Relaxed structures from a DFT study of the etch step (*Ge)2(*SiH)SiH + HCl(g) → (*Ge)2SiHCl + *SiH2 (HCl breaking the Si-Si dimer bond; Ge in place of two of the site's Si neighbours) on Si(100)-(2×1), with one H on each dimer atom

They can include metastable forms and reference structures, such as a clean host or a free molecule. Learned potentials proposed many of the starting structures, and made any amorphous part.

A slab (ClGe2H25Si54), relaxed in r2SCAN+rVV10 with the first 32 atoms held:
82
Lattice="10.8715 0 0 0 10.8715 0 0 0 25" pbc="T T F"
H 0.806 0.806 6.005
H 6.239 0.804 6
H 1.912 1.912 6.005
H 7.35 1.914 6
H 3.524 3.524 6.005
H 8.957 3.522 6
H 4.63 4.63 6.005
H 10.068 4.632 6
H 0.804 6.239 6
H 6.242 6.242 6.005
H 7.348 7.348 6.005
H 1.914 7.35 6
H 3.522 8.957 6
H 8.959 8.959 6.005
H 4.632 10.068 6
H 10.066 10.066 6.005
Si 0 0 6.928
Si 5.436 0 6.928
Si 2.718 2.718 6.928
Si 8.154 2.718 6.928
Si 0 5.436 6.928
Si 5.436 5.436 6.928
Si 2.718 8.154 6.928
Si 8.154 8.154 6.928
Si 4.077 1.359 8.287
Si 9.513 1.359 8.287
Si 1.359 4.077 8.287
Si 6.795 4.077 8.287
Si 4.077 6.795 8.287
Si 9.513 6.795 8.287
Si 1.359 9.513 8.287
Si 6.795 9.513 8.287
Si 8.129 0.025 9.644
Si 5.46 2.694 9.645
Si 10.849 2.742 9.644
Si 8.175 5.413 9.642
Si 2.698 5.457 9.646
Si 0.022 8.133 9.64
Si 5.412 8.175 9.644
Si 2.741 10.848 9.641
Si 1.36 1.357 10.915
Si 4.082 4.076 10.923
Si 6.794 6.793 10.92
Si 9.512 9.514 10.915
Si 6.795 1.359 11.089
Si 9.509 4.077 11.082
Si 1.358 6.798 11.078
Si 4.076 9.513 11.083
Si 10.869 0.003 12.232
Si 2.727 2.706 12.228
Si 5.447 5.427 12.241
Si 8.15 8.158 12.229
Si 8.158 2.718 12.492
Si 10.855 5.455 12.47
Si 2.701 8.168 12.477
Si 5.438 10.864 12.488
Si 9.586 1.276 13.729
Si 3.996 1.42 13.723
Si 6.731 4.157 13.737
Si 9.432 6.879 13.718
Si 6.877 9.435 13.728
Si 1.274 9.591 13.723
Ge 1.419 4.003 13.75
Ge 4.152 6.736 13.77
Si 4.935 3.208 14.932
Si 10.361 8.66 14.944
Si 8.66 10.363 14.945
Si 2.21 0.493 14.952
Si 0.491 2.173 14.974
Si 3.236 4.908 15.003
Si 7.668 5.944 14.961
Si 5.987 7.664 14.989
H 2.602 0.102 16.339
H 5.326 2.79 16.322
H 8.09 5.555 16.336
H 10.742 8.276 16.336
H 8.279 10.743 16.338
H 0.114 2.548 16.369
H 2.857 5.256 16.402
H 5.618 8.063 16.377
H 5.405 4.195 17.597
Cl 5.513 5.3 18.248

A slab (ClGe2H25Si54), relaxed in r2SCAN+rVV10 with the first 32 atoms held:
82
Lattice="10.8715 0 0 0 10.8715 0 0 0 25" pbc="T T F"
H 0.806 0.806 6.005
H 6.239 0.804 6
H 1.912 1.912 6.005
H 7.35 1.914 6
H 3.524 3.524 6.005
H 8.957 3.522 6
H 4.63 4.63 6.005
H 10.068 4.632 6
H 0.804 6.239 6
H 6.242 6.242 6.005
H 7.348 7.348 6.005
H 1.914 7.35 6
H 3.522 8.957 6
H 8.959 8.959 6.005
H 4.632 10.068 6
H 10.066 10.066 6.005
Si 0 0 6.928
Si 5.436 0 6.928
Si 2.718 2.718 6.928
Si 8.154 2.718 6.928
Si 0 5.436 6.928
Si 5.436 5.436 6.928
Si 2.718 8.154 6.928
Si 8.154 8.154 6.928
Si 4.077 1.359 8.287
Si 9.513 1.359 8.287
Si 1.359 4.077 8.287
Si 6.795 4.077 8.287
Si 4.077 6.795 8.287
Si 9.513 6.795 8.287
Si 1.359 9.513 8.287
Si 6.795 9.513 8.287
Si 8.13 0.025 9.644
Si 5.46 2.694 9.645
Si 10.848 2.742 9.644
Si 8.175 5.413 9.642
Si 2.698 5.457 9.645
Si 0.022 8.133 9.64
Si 5.412 8.175 9.645
Si 2.741 10.848 9.641
Si 1.359 1.357 10.916
Si 4.082 4.076 10.923
Si 6.794 6.792 10.92
Si 9.512 9.514 10.915
Si 6.796 1.36 11.09
Si 9.508 4.077 11.083
Si 1.358 6.797 11.077
Si 4.077 9.513 11.083
Si 10.868 0.003 12.232
Si 2.729 2.704 12.227
Si 5.45 5.424 12.241
Si 8.151 8.158 12.229
Si 8.156 2.719 12.494
Si 10.853 5.457 12.47
Si 2.7 8.169 12.476
Si 5.436 10.867 12.487
Si 9.585 1.275 13.73
Si 4.001 1.427 13.725
Ge 1.412 3.998 13.747
Si 6.728 4.153 13.743
Si 9.43 6.879 13.72
Si 6.878 9.437 13.725
Si 1.274 9.592 13.724
Ge 4.155 6.739 13.766
Si 10.361 8.661 14.944
Si 8.659 10.363 14.945
Si 2.216 0.493 14.951
Si 0.492 2.169 14.975
Si 4.949 3.196 14.958
Si 3.247 4.894 14.979
Si 7.666 5.942 14.964
Si 5.989 7.668 14.987
H 2.604 0.103 16.338
H 5.325 2.791 16.343
H 8.085 5.559 16.342
H 10.743 8.277 16.336
H 8.278 10.742 16.338
H 0.117 2.547 16.37
H 2.852 5.255 16.381
H 5.616 8.073 16.371
H 4.272 5.348 17.643
Cl 5.376 5.451 18.296

A slab (ClGe2H25Si54), relaxed in r2SCAN+rVV10 with the first 32 atoms held:
82
Lattice="10.8715 0 0 0 10.8715 0 0 0 25" pbc="T T F"
H 0.806 0.806 6.006
H 6.239 0.804 6
H 1.912 1.912 6.006
H 7.35 1.914 6
H 3.524 3.524 6.006
H 8.957 3.522 6
H 4.63 4.63 6.006
H 10.068 4.632 6
H 0.804 6.239 6
H 6.242 6.242 6.006
H 7.348 7.348 6.006
H 1.914 7.35 6
H 3.522 8.957 6
H 8.959 8.959 6.006
H 4.632 10.068 6
H 10.066 10.066 6.006
Si 0 0 6.928
Si 5.436 0 6.928
Si 2.718 2.718 6.928
Si 8.154 2.718 6.928
Si 0 5.436 6.928
Si 5.436 5.436 6.928
Si 2.718 8.154 6.928
Si 8.154 8.154 6.928
Si 4.077 1.359 8.287
Si 9.513 1.359 8.287
Si 1.359 4.077 8.287
Si 6.795 4.077 8.287
Si 4.077 6.795 8.287
Si 9.513 6.795 8.287
Si 1.359 9.513 8.287
Si 6.795 9.513 8.287
Si 8.132 0.022 9.644
Si 5.464 2.69 9.646
Si 10.868 2.736 9.645
Si 8.155 5.422 9.643
Si 2.694 5.46 9.647
Si 0.022 8.132 9.641
Si 5.42 8.158 9.645
Si 2.731 10.87 9.644
Si 4.08 4.074 10.921
Si 9.512 9.513 10.919
Si 1.385 1.387 10.967
Si 9.51 4.077 11.036
Si 6.766 6.767 10.965
Si 4.077 9.515 11.038
Si 6.8 1.354 11.091
Si 1.355 6.799 11.082
Si 0.002 0.008 12.237
Si 8.146 8.15 12.236
Si 2.776 2.746 12.304
Si 5.41 5.377 12.304
Si 10.828 5.441 12.444
Si 2.712 8.198 12.444
Si 8.191 2.727 12.457
Si 5.427 10.835 12.457
Si 9.591 1.281 13.726
Si 4.036 1.382 13.739
Si 6.77 4.117 13.739
Si 9.432 6.873 13.722
Si 6.872 9.432 13.728
Si 1.278 9.592 13.722
Ge 1.38 4.017 13.773
Ge 4.137 6.774 13.773
Si 10.355 8.67 14.935
Si 8.655 10.369 14.935
Si 2.221 0.486 14.962
Si 0.491 2.163 14.996
Si 7.669 5.931 14.962
Si 5.991 7.66 14.998
Si 5.539 2.614 15.058
Si 2.482 5.673 15.079
H 1.441 6.709 15.321
H 6.516 1.639 15.627
H 4.867 3.287 16.196
H 10.716 8.314 16.338
H 8.287 10.736 16.334
H 2.594 0.089 16.351
H 0.106 2.524 16.391
H 8.065 5.555 16.352
H 5.628 8.042 16.392
Cl 3.047 5.111 16.99
